Relaxed structures from a DFT study of the CsCl-type IrAl(110) / Si-terminated fluorite NiSi2(111) junction

They can include metastable forms and reference structures, such as a clean host or a free molecule. Learned potentials proposed many of the starting structures, and made any amorphous part.

The stack (Al40Ir40Ni32Si64), relaxed in r2SCAN under constraints:
176
Lattice="10.0026 0 0 -1.6223 10.0925 0 0 0 36" pbc="T T F"
Ir 3.65 0.631 6.5
Al 8.651 0.631 6.5
Ir 0.946 1.892 6.5
Al 5.947 1.892 6.5
Al 3.244 3.154 6.5
Ir 8.245 3.154 6.5
Al 0.541 4.415 6.5
Ir 5.542 4.415 6.5
Ir 2.838 5.677 6.5
Al 7.84 5.677 6.5
Ir 0.135 6.939 6.5
Al 5.136 6.939 6.5
Al 2.433 8.2 6.5
Ir 7.434 8.2 6.5
Al -0.271 9.462 6.5
Ir 4.731 9.462 6.5
Ir 0 0 8.62
Al 5.001 0 8.62
Al 2.298 1.262 8.62
Ir 7.299 1.262 8.62
Al -0.406 2.523 8.62
Ir 4.596 2.523 8.62
Ir 1.892 3.785 8.62
Al 6.894 3.785 8.62
Ir -0.811 5.046 8.62
Al 4.19 5.046 8.62
Al 1.487 6.308 8.62
Ir 6.488 6.308 8.62
Al -1.217 7.569 8.62
Ir 3.785 7.569 8.62
Ir 1.081 8.831 8.62
Al 6.082 8.831 8.62
Al 8.662 0.628 10.715
Ir 0.96 1.888 10.737
Al 5.945 1.899 10.725
Al 3.248 3.158 10.723
Ir 8.241 3.158 10.721
Al 0.539 4.415 10.71
Al 7.833 5.669 10.707
Al 5.128 6.934 10.707
Al 2.423 8.2 10.724
Ir 7.436 8.184 10.737
Al -0.265 9.457 10.724
Ir 4.726 9.463 10.736
Ir 3.655 0.635 10.759
Ir 5.529 4.411 10.761
Ir 2.834 5.676 10.753
Ir 0.134 6.942 10.754
Ir 7.316 1.293 12.8
Al 9.58 2.51 12.828
Ir 1.885 3.78 12.823
Ir 9.164 5.021 12.811
Ir 6.47 6.287 12.837
Ir 3.786 7.573 12.818
Al 6.11 8.848 12.822
Ir -1.605 10.07 12.815
Al 5.008 0.011 12.878
Al 2.338 1.236 12.896
Ir 4.588 2.542 12.893
Al 6.854 3.787 12.913
Al 4.174 5.044 12.945
Al 1.468 6.298 12.895
Al -1.211 7.559 12.896
Ir 1.079 8.82 12.881
Ir 0.956 1.87 14.88
Al 0.464 4.369 14.913
Al 7.811 5.68 14.948
Al 5.164 7.021 14.855
Ir 4.848 9.505 14.879
Ir 3.761 0.561 15.033
Al 8.716 0.659 14.956
Al 5.966 1.885 14.972
Al 3.106 3.161 15.022
Ir 8.189 3.155 14.975
Ir 2.74 5.721 15.028
Ir 0.036 6.895 14.999
Al 2.501 8.158 14.95
Ir 7.464 8.213 14.963
Ir 5.45 4.409 15.199
Al -0.209 9.48 15.188
Si 8.706 7.836 16.957
Si 7.192 0.113 17.052
Si 4.442 2.86 17.095
Si 7.946 4.003 17.136
Si 1.587 5.325 17.09
Si 2.008 9.265 17.128
Si 0.876 1.498 17.165
Si 5.015 6.358 17.172
Ni 8.637 1.859 17.734
Ni -0.607 5.732 17.734
Ni 6.446 8.155 17.739
Ni 5.095 0.77 17.816
Ni 2.877 7.061 17.77
Ni 2.281 3.23 17.932
Ni 5.837 4.449 17.967
Ni -0.076 9.509 17.987
Si 0.083 3.614 18.494
Si 7.257 6.171 18.536
Si 4.261 8.716 18.498
Si 7.774 9.912 18.52
Si 2.958 1.148 18.63
Si 6.541 2.36 18.572
Si 3.629 4.931 18.635
Si 0.734 7.431 18.558
Si 5.136 0.735 20.126
Si 8.674 1.962 20.077
Si -0.64 5.774 20.073
Si 2.883 7.045 20.101
Si 6.436 8.261 20.057
Si 2.248 3.247 20.193
Si 5.797 4.505 20.203
Si -0.035 9.555 20.22
Ni 6.541 2.412 20.914
Ni 0.065 3.673 20.86
Ni 3.636 4.974 20.937
Ni 7.213 6.209 20.895
Ni 0.743 7.446 20.918
Ni 4.284 8.738 20.863
Ni 7.782 9.991 20.892
Ni 2.997 1.163 20.956
Si 7.278 0.335 21.692
Si 0.816 1.593 21.673
Si 4.387 2.867 21.693
Si 7.939 4.118 21.681
Si 1.466 5.373 21.684
Si 5.043 6.665 21.675
Si 8.578 7.911 21.678
Si 2.128 9.158 21.682
Si 2.982 1.19 23.238
Si 6.53 2.451 23.238
Si 0.075 3.713 23.238
Si 3.624 4.974 23.238
Si 7.172 6.236 23.238
Si 0.717 7.498 23.238
Si 4.266 8.759 23.238
Si 7.814 10.021 23.238
Ni 7.28 0.369 24.011
Ni 0.825 1.631 24.011
Ni 4.373 2.892 24.011
Ni 7.922 4.154 24.011
Ni 1.467 5.415 24.011
Ni 5.015 6.677 24.011
Ni 8.564 7.938 24.011
Ni 2.109 9.2 24.011
Si 5.123 0.81 24.784
Si 8.671 2.071 24.784
Si 2.217 3.333 24.784
Si 5.765 4.594 24.784
Si -0.689 5.856 24.784
Si 2.859 7.118 24.784
Si 6.407 8.379 24.784
Si -0.047 9.641 24.784
Si 7.273 0.396 26.341
Si 0.819 1.657 26.341
Si 4.367 2.919 26.341
Si 7.915 4.181 26.341
Si 1.461 5.442 26.341
Si 5.009 6.704 26.341
Si 8.557 7.965 26.341
Si 2.103 9.227 26.341
Ni 5.117 0.837 27.115
Ni 8.665 2.098 27.115
Ni 2.211 3.36 27.115
Ni 5.759 4.621 27.115
Ni -0.696 5.883 27.115
Ni 2.852 7.144 27.115
Ni 6.401 8.406 27.115
Ni -0.054 9.668 27.115
Si 9.415 0.016 27.888
Si 2.96 1.277 27.888
Si 6.509 2.539 27.888
Si 0.054 3.8 27.888
Si 3.602 5.062 27.888
Si 7.15 6.324 27.888
Si 0.696 7.585 27.888
Si 4.244 8.847 27.888

The stack (Al40Ir40Ni32Si64), relaxed in r2SCAN under constraints:
176
Lattice="10.0026 0 0 -1.6223 10.0925 0 0 0 36" pbc="T T F"
Ir 3.65 0.631 6.5
Al 8.651 0.631 6.5
Ir 0.946 1.892 6.5
Al 5.947 1.892 6.5
Al 3.244 3.154 6.5
Ir 8.245 3.154 6.5
Al 0.541 4.415 6.5
Ir 5.542 4.415 6.5
Ir 2.838 5.677 6.5
Al 7.84 5.677 6.5
Ir 0.135 6.939 6.5
Al 5.136 6.939 6.5
Al 2.433 8.2 6.5
Ir 7.434 8.2 6.5
Al -0.271 9.462 6.5
Ir 4.731 9.462 6.5
Ir 0 0 8.62
Al 5.001 0 8.62
Al 2.298 1.262 8.62
Ir 7.299 1.262 8.62
Al -0.406 2.523 8.62
Ir 4.596 2.523 8.62
Ir 1.892 3.785 8.62
Al 6.894 3.785 8.62
Ir -0.811 5.046 8.62
Al 4.19 5.046 8.62
Al 1.487 6.308 8.62
Ir 6.488 6.308 8.62
Al -1.217 7.569 8.62
Ir 3.785 7.569 8.62
Ir 1.081 8.831 8.62
Al 6.082 8.831 8.62
Al 8.646 0.625 10.7
Ir 0.953 1.893 10.744
Al 5.934 1.894 10.713
Ir 8.246 3.15 10.726
Al 3.244 3.158 10.729
Al 0.557 4.415 10.726
Ir 5.539 4.426 10.743
Al 7.841 5.68 10.72
Ir 0.139 6.932 10.724
Al 5.134 6.943 10.734
Al 2.437 8.2 10.722
Ir 7.42 8.2 10.744
Al -0.269 9.456 10.704
Ir 3.651 0.64 10.75
Ir 2.852 5.679 10.762
Ir 4.721 9.45 10.757
Ir 7.295 1.254 12.8
Al -0.37 2.531 12.838
Al 6.89 3.803 12.832
Ir -0.791 5.053 12.796
Al 8.753 7.57 12.839
Ir 1.066 8.815 12.793
Ir 8.366 10.082 12.817
Al 2.28 1.264 12.883
Ir 4.601 2.545 12.85
Ir 1.911 3.774 12.882
Al 4.208 5.042 12.923
Al 1.511 6.293 12.878
Ir 6.483 6.318 12.86
Ir 3.782 7.571 12.896
Al 6.053 8.83 12.939
Al 3.375 10.079 12.898
Ir 8.323 3.211 14.837
Ir 3.54 0.64 14.911
Al 8.676 0.67 14.863
Al 5.951 1.825 14.861
Ir 0.088 6.961 14.883
Al -0.308 9.434 14.944
Ir 0.915 1.894 15.046
Ir 5.664 4.423 15.025
Ir 2.903 5.633 15.029
Al 7.897 5.707 14.96
Al 2.303 8.187 14.974
Ir 7.375 8.227 15.046
Al 0.594 4.495 15.058
Al 5.112 6.945 15.065
Ir 4.636 9.44 15.14
Al 3.324 3.108 15.186
Ni 7.545 1.672 16.747
Si 9.403 3.191 16.923
Si 2.233 0.953 16.975
Si 5.691 2.98 17.055
Si 6.847 9.465 17.055
Si 2.598 4.662 17.21
Si 6.174 5.551 17.182
Si -0.178 7.039 17.184
Si 3.475 8.523 17.176
Ni -0.08 1.17 17.816
Ni 7.589 7.379 17.813
Ni 4.05 6.355 17.885
Ni 1.212 8.833 17.892
Ni 3.511 2.598 17.951
Ni 0.465 4.89 18.03
Ni 4.834 10.054 18.045
Si -0.974 9.175 18.522
Si 4.259 0.471 18.62
Si 8.322 5.339 18.621
Si 1.877 6.712 18.64
Si 1.332 2.859 18.658
Si 5.506 7.975 18.662
Si 4.746 4.326 18.756
Si 7.756 1.778 18.865
Si 7.652 7.537 20.128
Si -0.066 1.232 20.16
Si 3.482 2.527 20.249
Si 7.058 3.783 20.155
Si 4.098 6.365 20.231
Si 1.227 8.868 20.171
Si 6.386 0.024 20.268
Si 0.555 5.037 20.278
Ni -0.952 9.24 20.926
Ni 4.221 0.443 21.027
Ni 1.319 2.925 21.018
Ni 4.903 4.256 21.009
Ni 8.398 5.51 21.014
Ni 1.959 6.762 21.002
Ni 5.512 8.024 21.006
Ni 7.805 1.699 21.094
Si 2.058 0.846 21.772
Si 5.614 2.146 21.791
Si 9.175 3.425 21.794
Si 2.707 4.654 21.768
Si 6.264 5.957 21.803
Si -0.195 7.197 21.761
Si 3.343 8.46 21.779
Si 6.919 9.693 21.782
Si 4.214 0.467 23.339
Si 7.762 1.729 23.339
Si 1.308 2.99 23.339
Si 4.856 4.252 23.339
Si 8.404 5.513 23.339
Si 1.95 6.775 23.339
Si 5.498 8.037 23.339
Si -0.957 9.298 23.339
Ni 2.058 0.908 24.112
Ni 5.606 2.169 24.112
Ni 9.154 3.431 24.112
Ni 2.7 4.693 24.112
Ni 6.248 5.954 24.112
Ni -0.207 7.216 24.112
Ni 3.341 8.477 24.112
Ni 6.89 9.739 24.112
Si 6.356 0.087 24.885
Si -0.099 1.349 24.885
Si 3.449 2.61 24.885
Si 6.998 3.872 24.885
Si 0.543 5.133 24.885
Si 4.091 6.395 24.885
Si 7.64 7.656 24.885
Si 1.185 8.918 24.885
Si 2.051 0.935 26.442
Si 5.599 2.196 26.442
Si 9.147 3.458 26.442
Si 2.693 4.719 26.442
Si 6.241 5.981 26.442
Si -0.213 7.243 26.442
Si 3.335 8.504 26.442
Si 6.883 9.766 26.442
Ni 6.349 0.114 27.216
Ni -0.105 1.376 27.216
Ni 3.443 2.637 27.216
Ni 6.991 3.899 27.216
Ni 0.537 5.16 27.216
Ni 4.085 6.422 27.216
Ni 7.633 7.683 27.216
Ni 1.179 8.945 27.216
Si 4.193 0.555 27.989
Si 7.741 1.816 27.989
Si 1.286 3.078 27.989
Si 4.835 4.339 27.989
Si 8.383 5.601 27.989
Si 1.928 6.863 27.989
Si 5.477 8.124 27.989
Si -0.978 9.386 27.989

The stack (Al40Ir40Ni32Si64), relaxed in r2SCAN under constraints:
176
Lattice="10.0026 0 0 -1.6223 10.0925 0 0 0 36" pbc="T T F"
Ir 3.65 0.631 6.5
Al 8.651 0.631 6.5
Ir 0.946 1.892 6.5
Al 5.947 1.892 6.5
Al 3.244 3.154 6.5
Ir 8.245 3.154 6.5
Al 0.541 4.415 6.5
Ir 5.542 4.415 6.5
Ir 2.838 5.677 6.5
Al 7.84 5.677 6.5
Ir 0.135 6.939 6.5
Al 5.136 6.939 6.5
Al 2.433 8.2 6.5
Ir 7.434 8.2 6.5
Al -0.271 9.462 6.5
Ir 4.731 9.462 6.5
Ir 0 0 8.62
Al 5.001 0 8.62
Al 2.298 1.262 8.62
Ir 7.299 1.262 8.62
Al -0.406 2.523 8.62
Ir 4.596 2.523 8.62
Ir 1.892 3.785 8.62
Al 6.894 3.785 8.62
Ir -0.811 5.046 8.62
Al 4.19 5.046 8.62
Al 1.487 6.308 8.62
Ir 6.488 6.308 8.62
Al -1.217 7.569 8.62
Ir 3.785 7.569 8.62
Ir 1.081 8.831 8.62
Al 6.082 8.831 8.62
Al 8.654 0.629 10.724
Ir 0.95 1.883 10.738
Al 5.943 1.896 10.73
Al 3.243 3.156 10.727
Ir 8.234 3.151 10.734
Al 0.54 4.407 10.706
Ir 2.838 5.682 10.748
Al 7.843 5.666 10.697
Ir 0.143 6.938 10.746
Al 5.13 6.939 10.707
Al 2.423 8.209 10.724
Ir 7.44 8.194 10.726
Al -0.26 9.459 10.731
Ir 4.726 9.471 10.736
Ir 3.656 0.639 10.763
Ir 5.532 4.403 10.758
Ir 7.292 1.279 12.832
Al 9.561 2.507 12.844
Ir 1.872 3.782 12.816
Ir 9.173 5.014 12.812
Ir 6.504 6.295 12.792
Ir 3.789 7.597 12.813
Al 6.09 8.858 12.831
Ir -1.61 10.071 12.821
Al 4.995 0.01 12.915
Al 2.311 1.235 12.901
Ir 4.582 2.531 12.899
Al 6.859 3.783 12.942
Al 4.192 5.044 12.899
Al 1.491 6.304 12.885
Al -1.179 7.564 12.855
Ir 1.091 8.827 12.88
Al 5.211 7.016 14.776
Ir 0.867 1.884 14.9
Al 3.096 3.124 14.944
Al 7.917 5.693 14.904
Ir 7.494 8.209 14.897
Al 8.653 0.632 14.967
Ir 8.161 3.151 15.032
Al 0.513 4.35 14.959
Ir 2.885 5.718 14.973
Ir 0.186 6.871 14.962
Ir 4.789 9.5 14.962
Ir 3.671 0.567 15.071
Al 5.903 1.887 15.053
Ir 5.442 4.37 15.15
Al 2.49 8.173 15.098
Al -0.276 9.463 15.182
Ni 6.526 6.513 16.699
Si 4.17 6.582 16.918
Si 7.44 4.296 17.024
Si 1.15 5.856 17.012
Si 6.823 0.263 17.173
Si 0.419 1.856 17.183
Si 4.059 3.253 17.194
Si 8.124 8.246 17.151
Si 1.616 9.545 17.205
Ni 8.191 2.209 17.789
Ni 4.661 1.14 17.873
Ni 1.769 3.64 17.909
Ni 8.827 6.12 17.866
Ni 5.364 4.877 18.037
Ni 2.436 7.481 18.049
Ni -0.505 9.849 18.034
Si -0.416 4.006 18.53
Si 8.917 0.143 18.556
Si 6.103 2.759 18.637
Si 2.495 1.529 18.655
Si 3.14 5.294 18.714
Si 0.249 7.778 18.656
Si 3.826 9.114 18.679
Si 6.695 6.68 18.857
Si 8.207 2.326 20.124
Si 5.93 8.632 20.094
Si 4.67 1.085 20.189
Si 1.762 3.605 20.205
Si 8.858 6.115 20.182
Si 5.325 4.879 20.283
Si 2.404 7.411 20.301
Si -0.498 9.903 20.277
Ni 8.929 0.245 20.94
Ni -0.404 4.015 20.94
Ni 2.525 1.52 21.012
Ni 6.063 2.776 20.991
Ni 3.15 5.295 21.034
Ni 0.237 7.795 21.033
Ni 3.814 9.114 21.033
Ni 6.725 6.547 21.101
Si 0.344 1.941 21.744
Si 6.814 0.714 21.791
Si 3.908 3.213 21.778
Si 7.468 4.452 21.782
Si 0.984 5.715 21.772
Si 4.543 7.012 21.791
Si 8.092 8.278 21.789
Si 1.637 9.517 21.774
Si 8.952 0.285 23.337
Si 2.497 1.546 23.337
Si 6.046 2.808 23.337
Si -0.409 4.07 23.337
Si 3.139 5.331 23.337
Si 6.688 6.593 23.337
Si 0.233 7.854 23.337
Si 3.781 9.116 23.337
Ni 6.795 0.726 24.11
Ni 0.341 1.987 24.11
Ni 3.889 3.249 24.11
Ni 7.437 4.51 24.11
Ni 0.983 5.772 24.11
Ni 4.531 7.033 24.11
Ni 8.079 8.295 24.11
Ni 1.625 9.557 24.11
Si 4.639 1.166 24.883
Si 8.187 2.428 24.883
Si 1.733 3.69 24.883
Si 5.281 4.951 24.883
Si 8.829 6.213 24.883
Si 2.375 7.474 24.883
Si 5.923 8.736 24.883
Si -0.531 9.997 24.883
Si 6.789 0.752 26.441
Si 0.334 2.014 26.441
Si 3.883 3.276 26.441
Si 7.431 4.537 26.441
Si 0.976 5.799 26.441
Si 4.525 7.06 26.441
Si 8.073 8.322 26.441
Si 1.618 9.583 26.441
Ni 4.633 1.193 27.214
Ni 8.181 2.455 27.214
Ni 1.726 3.716 27.214
Ni 5.274 4.978 27.214
Ni 8.823 6.239 27.214
Ni 2.368 7.501 27.214
Ni 5.916 8.763 27.214
Ni -0.538 10.024 27.214
Si 8.931 0.372 27.987
Si 2.476 1.634 27.987
Si 6.024 2.896 27.987
Si -0.43 4.157 27.987
Si 3.118 5.419 27.987
Si 6.666 6.68 27.987
Si 0.212 7.942 27.987
Si 3.76 9.203 27.987

The stack (Al40Ir40Ni32Si64), relaxed in r2SCAN under constraints:
176
Lattice="10.0026 0 0 -1.6223 10.0925 0 0 0 36" pbc="T T F"
Ir 3.65 0.631 6.5
Al 8.651 0.631 6.5
Ir 0.946 1.892 6.5
Al 5.947 1.892 6.5
Al 3.244 3.154 6.5
Ir 8.245 3.154 6.5
Al 0.541 4.415 6.5
Ir 5.542 4.415 6.5
Ir 2.838 5.677 6.5
Al 7.84 5.677 6.5
Ir 0.135 6.939 6.5
Al 5.136 6.939 6.5
Al 2.433 8.2 6.5
Ir 7.434 8.2 6.5
Al -0.271 9.462 6.5
Ir 4.731 9.462 6.5
Ir 0 0 8.62
Al 5.001 0 8.62
Al 2.298 1.262 8.62
Ir 7.299 1.262 8.62
Al -0.406 2.523 8.62
Ir 4.596 2.523 8.62
Ir 1.892 3.785 8.62
Al 6.894 3.785 8.62
Ir -0.811 5.046 8.62
Al 4.19 5.046 8.62
Al 1.487 6.308 8.62
Ir 6.488 6.308 8.62
Al -1.217 7.569 8.62
Ir 3.785 7.569 8.62
Ir 1.081 8.831 8.62
Al 6.082 8.831 8.62
Ir 3.643 0.627 10.746
Al 8.659 0.635 10.699
Ir 0.95 1.898 10.746
Al 5.944 1.902 10.696
Al 3.244 3.161 10.709
Al 0.535 4.415 10.735
Ir 5.548 4.41 10.736
Ir 2.831 5.684 10.743
Al 7.841 5.669 10.735
Al 5.131 6.933 10.725
Al 2.426 8.196 10.732
Ir 7.442 8.191 10.729
Al -0.261 9.455 10.714
Ir 4.724 9.465 10.724
Ir 8.255 3.166 10.763
Ir 0.127 6.927 10.766
Al 4.963 0.005 12.848
Ir 7.289 1.275 12.794
Ir 4.609 2.541 12.82
Ir 1.912 3.787 12.829
Al 4.222 5.062 12.848
Ir 6.49 6.283 12.824
Ir 3.771 7.584 12.832
Al 6.073 8.799 12.796
Ir -1.614 10.086 12.792
Al 2.3 1.264 12.882
Al -0.399 2.53 12.916
Al 6.93 3.789 12.94
Ir -0.808 5.031 12.926
Al 1.46 6.324 12.911
Al -1.215 7.552 12.894
Ir 1.068 8.832 12.882
Al 8.582 0.561 14.771
Al 5.924 1.893 14.913
Al 3.293 3.213 14.937
Ir 2.882 5.674 14.914
Ir 7.304 8.186 14.891
Ir 4.673 9.435 14.88
Ir 3.671 0.68 15.016
Ir 0.918 1.815 15.012
Al 0.686 4.422 14.983
Ir 5.622 4.412 15.019
Al 5.142 6.897 15.047
Al -0.365 9.465 15.028
Al 7.816 5.729 15.13
Ir 0.049 7 15.079
Al 2.376 8.141 15.116
Ir 8.355 3.199 15.199
Ni 7.203 0.925 16.784
Si 9.505 1.235 16.93
Si 3.455 9.693 16.865
Si 2.524 1.901 17.045
Si 6.401 8.786 17.002
Si 6.186 3.378 17.087
Si -0.427 4.491 17.189
Si 3.222 5.899 17.209
Si 0.398 8.234 17.209
Ni 5.377 5.401 17.85
Ni 4.826 1.6 17.896
Ni 1.842 4.111 17.93
Ni -0.983 6.566 17.905
Ni 1.235 0.282 18.038
Ni 8.252 2.834 18.015
Ni 2.541 7.995 18.037
Si 4.768 7.563 18.459
Si 4.014 3.688 18.559
Si 7.513 4.987 18.628
Si 8.208 8.678 18.601
Si 0.486 2.452 18.749
Si 1.153 6.224 18.673
Si 1.745 10.045 18.721
Si 6.904 1.105 18.92
Si 5.401 5.434 20.126
Si 4.74 1.644 20.209
Si 1.835 4.156 20.222
Si 8.91 6.663 20.179
Si 6.018 9.234 20.178
Si 1.186 0.338 20.289
Si 8.272 2.887 20.269
Si 2.489 7.939 20.279
Ni 0.44 2.449 21.043
Ni 3.989 3.737 20.964
Ni 7.539 4.97 21.002
Ni 1.066 6.239 21.022
Ni 4.669 7.505 20.959
Ni 8.155 8.746 21.01
Ni 6.863 1.242 21.141
Ni 1.736 10.047 21.053
Si 9.047 0.742 21.804
Si 2.605 2.034 21.791
Si 6.123 3.322 21.803
Si -0.312 4.542 21.791
Si 3.255 5.819 21.754
Si 6.791 7.039 21.787
Si 0.326 8.327 21.778
Si 3.891 9.565 21.801
Si 6.905 1.169 23.349
Si 0.451 2.431 23.349
Si 3.999 3.692 23.349
Si 7.547 4.954 23.349
Si 1.093 6.216 23.349
Si 4.641 7.477 23.349
Si 8.189 8.739 23.349
Si 1.735 10 23.349
Ni 9.062 0.729 24.122
Ni 2.607 1.99 24.122
Ni 6.156 3.252 24.122
Ni -0.299 4.513 24.122
Ni 3.249 5.775 24.122
Ni 6.798 7.036 24.122
Ni 0.343 8.298 24.122
Ni 3.891 9.559 24.122
Si 1.216 0.288 24.895
Si 4.764 1.549 24.895
Si 8.312 2.811 24.895
Si 1.858 4.072 24.895
Si 5.406 5.334 24.895
Si -1.049 6.596 24.895
Si 2.5 7.857 24.895
Si 6.048 9.119 24.895
Si 9.068 0.702 26.452
Si 2.614 1.963 26.452
Si 6.162 3.225 26.452
Si -0.292 4.486 26.452
Si 3.256 5.748 26.452
Si 6.804 7.01 26.452
Si 0.35 8.271 26.452
Si 3.898 9.533 26.452
Ni 1.222 0.261 27.226
Ni 4.77 1.523 27.226
Ni 8.319 2.784 27.226
Ni 1.864 4.046 27.226
Ni 5.412 5.307 27.226
Ni -1.042 6.569 27.226
Ni 2.506 7.83 27.226
Ni 6.054 9.092 27.226
Si 6.927 1.082 27.999
Si 0.472 2.343 27.999
Si 4.02 3.605 27.999
Si 7.569 4.866 27.999
Si 1.114 6.128 27.999
Si 4.662 7.39 27.999
Si 8.211 8.651 27.999
Si 1.756 9.913 27.999

The stack (Al40Ir40Ni32Si64), relaxed in r2SCAN under constraints:
176
Lattice="10.0026 0 0 -1.6223 10.0925 0 0 0 36" pbc="T T F"
Ir 3.65 0.631 6.5
Al 8.651 0.631 6.5
Ir 0.946 1.892 6.5
Al 5.947 1.892 6.5
Al 3.244 3.154 6.5
Ir 8.245 3.154 6.5
Al 0.541 4.415 6.5
Ir 5.542 4.415 6.5
Ir 2.838 5.677 6.5
Al 7.84 5.677 6.5
Ir 0.135 6.939 6.5
Al 5.136 6.939 6.5
Al 2.433 8.2 6.5
Ir 7.434 8.2 6.5
Al -0.271 9.462 6.5
Ir 4.731 9.462 6.5
Ir 0 0 8.62
Al 5.001 0 8.62
Al 2.298 1.262 8.62
Ir 7.299 1.262 8.62
Al -0.406 2.523 8.62
Ir 4.596 2.523 8.62
Ir 1.892 3.785 8.62
Al 6.894 3.785 8.62
Ir -0.811 5.046 8.62
Al 4.19 5.046 8.62
Al 1.487 6.308 8.62
Ir 6.488 6.308 8.62
Al -1.217 7.569 8.62
Ir 3.785 7.569 8.62
Ir 1.081 8.831 8.62
Al 6.082 8.831 8.62
Ir 3.656 0.625 10.749
Al 8.656 0.633 10.692
Ir 0.957 1.903 10.73
Al 5.931 1.9 10.692
Al 3.245 3.157 10.721
Al 0.535 4.418 10.734
Ir 5.541 4.408 10.737
Ir 2.832 5.681 10.748
Al 7.836 5.669 10.74
Al 5.125 6.932 10.734
Al 2.438 8.197 10.744
Ir 7.434 8.194 10.733
Al -0.25 9.459 10.705
Ir 4.721 9.467 10.741
Ir 8.244 3.16 10.752
Ir 0.136 6.935 10.755
Ir 0.026 0.025 12.765
Ir 7.268 1.281 12.788
Ir 4.615 2.52 12.839
Ir 1.904 3.788 12.829
Ir 6.471 6.275 12.833
Al -1.214 7.561 12.836
Al 6.03 8.8 12.815
Al 2.335 1.265 12.868
Al -0.397 2.554 12.87
Al 6.908 3.797 12.931
Al 4.222 5.041 12.869
Ir 9.187 5.033 12.901
Al 1.462 6.318 12.904
Ir 3.772 7.569 12.865
Ir 1.086 8.849 12.876
Al 3.371 10.07 12.935
Al 8.575 0.589 14.655
Ir 7.352 8.161 14.805
Ir 2.854 5.676 14.925
Al 5.976 1.837 14.965
Ir 1.009 1.912 14.965
Al 3.286 3.168 14.955
Ir 5.57 4.359 15.045
Ir 0.009 7 14.978
Al -0.324 9.512 14.997
Ir 3.718 0.626 15.056
Al 0.661 4.467 15.075
Al 7.763 5.717 15.12
Al 5.146 6.874 15.145
Al 2.338 8.12 15.148
Ir 4.716 9.381 15.075
Ir 8.341 3.203 15.151
Si 9.314 1.539 16.695
Si 7.058 9.41 16.704
Si 3.255 9.589 17.035
Si 1.981 1.921 17.153
Si 5.641 3.308 17.196
Si 9.158 4.492 17.194
Si 2.704 5.751 17.241
Si -0.089 8.11 17.183
Ni 4.169 1.563 17.814
Ni 7.805 2.773 17.938
Ni 4.899 5.316 17.941
Ni 0.697 0.119 17.992
Ni 8.475 6.515 17.982
Ni 2.018 7.862 18.04
Ni 5.32 9.067 17.976
Ni 1.291 4.062 18.066
Si 6.36 1.078 18.576
Si 3.469 3.629 18.605
Si 7.039 4.876 18.661
Si 0.61 6.155 18.707
Si 4.13 7.321 18.712
Si 1.217 9.915 18.652
Si -0.026 2.346 18.811
Si 7.61 8.499 18.776
Si 4.216 1.485 20.139
Si 7.756 2.719 20.212
Si 4.887 5.272 20.207
Si 5.452 9.024 20.223
Si 0.648 0.162 20.252
Si 1.312 4.007 20.314
Si 8.394 6.492 20.256
Si 1.98 7.779 20.285
Ni 6.345 1.035 20.997
Ni 3.483 3.562 20.987
Ni 7.022 4.784 21.032
Ni 1.204 9.883 21.021
Ni -0.091 2.262 21.069
Ni 0.551 6.093 21.058
Ni 4.113 7.308 21.079
Ni 7.619 8.583 21.069
Si 8.493 0.581 21.799
Si 2.09 1.854 21.795
Si 5.612 3.104 21.801
Si 9.167 4.362 21.811
Si 2.718 5.628 21.81
Si 6.259 6.864 21.818
Si -0.196 8.178 21.799
Si 3.354 9.418 21.8
Si 6.372 0.995 23.363
Si -0.083 2.256 23.363
Si 3.466 3.518 23.363
Si 7.014 4.779 23.363
Si 0.559 6.041 23.363
Si 4.108 7.302 23.363
Si 7.656 8.564 23.363
Si 1.201 9.825 23.363
Ni 8.528 0.554 24.136
Ni 2.074 1.815 24.136
Ni 5.622 3.077 24.136
Ni 9.17 4.339 24.136
Ni 2.716 5.6 24.136
Ni 6.264 6.862 24.136
Ni -0.19 8.123 24.136
Ni 3.358 9.385 24.136
Si 0.682 0.113 24.909
Si 4.23 1.375 24.909
Si 7.778 2.636 24.909
Si 1.324 3.898 24.909
Si 4.872 5.159 24.909
Si 8.42 6.421 24.909
Si 1.966 7.682 24.909
Si 5.514 8.944 24.909
Si 8.535 0.527 26.467
Si 2.08 1.789 26.467
Si 5.629 3.05 26.467
Si 9.177 4.312 26.467
Si 2.722 5.573 26.467
Si 6.27 6.835 26.467
Si -0.184 8.096 26.467
Si 3.364 9.358 26.467
Ni 0.689 0.086 27.24
Ni 4.237 1.348 27.24
Ni 7.785 2.609 27.24
Ni 1.33 3.871 27.24
Ni 4.879 5.132 27.24
Ni 8.427 6.394 27.24
Ni 1.972 7.656 27.24
Ni 5.521 8.917 27.24
Si 6.393 0.907 28.013
Si -0.061 2.169 28.013
Si 3.487 3.43 28.013
Si 7.035 4.692 28.013
Si 0.581 5.953 28.013
Si 4.129 7.215 28.013
Si 7.677 8.476 28.013
Si 1.223 9.738 28.013
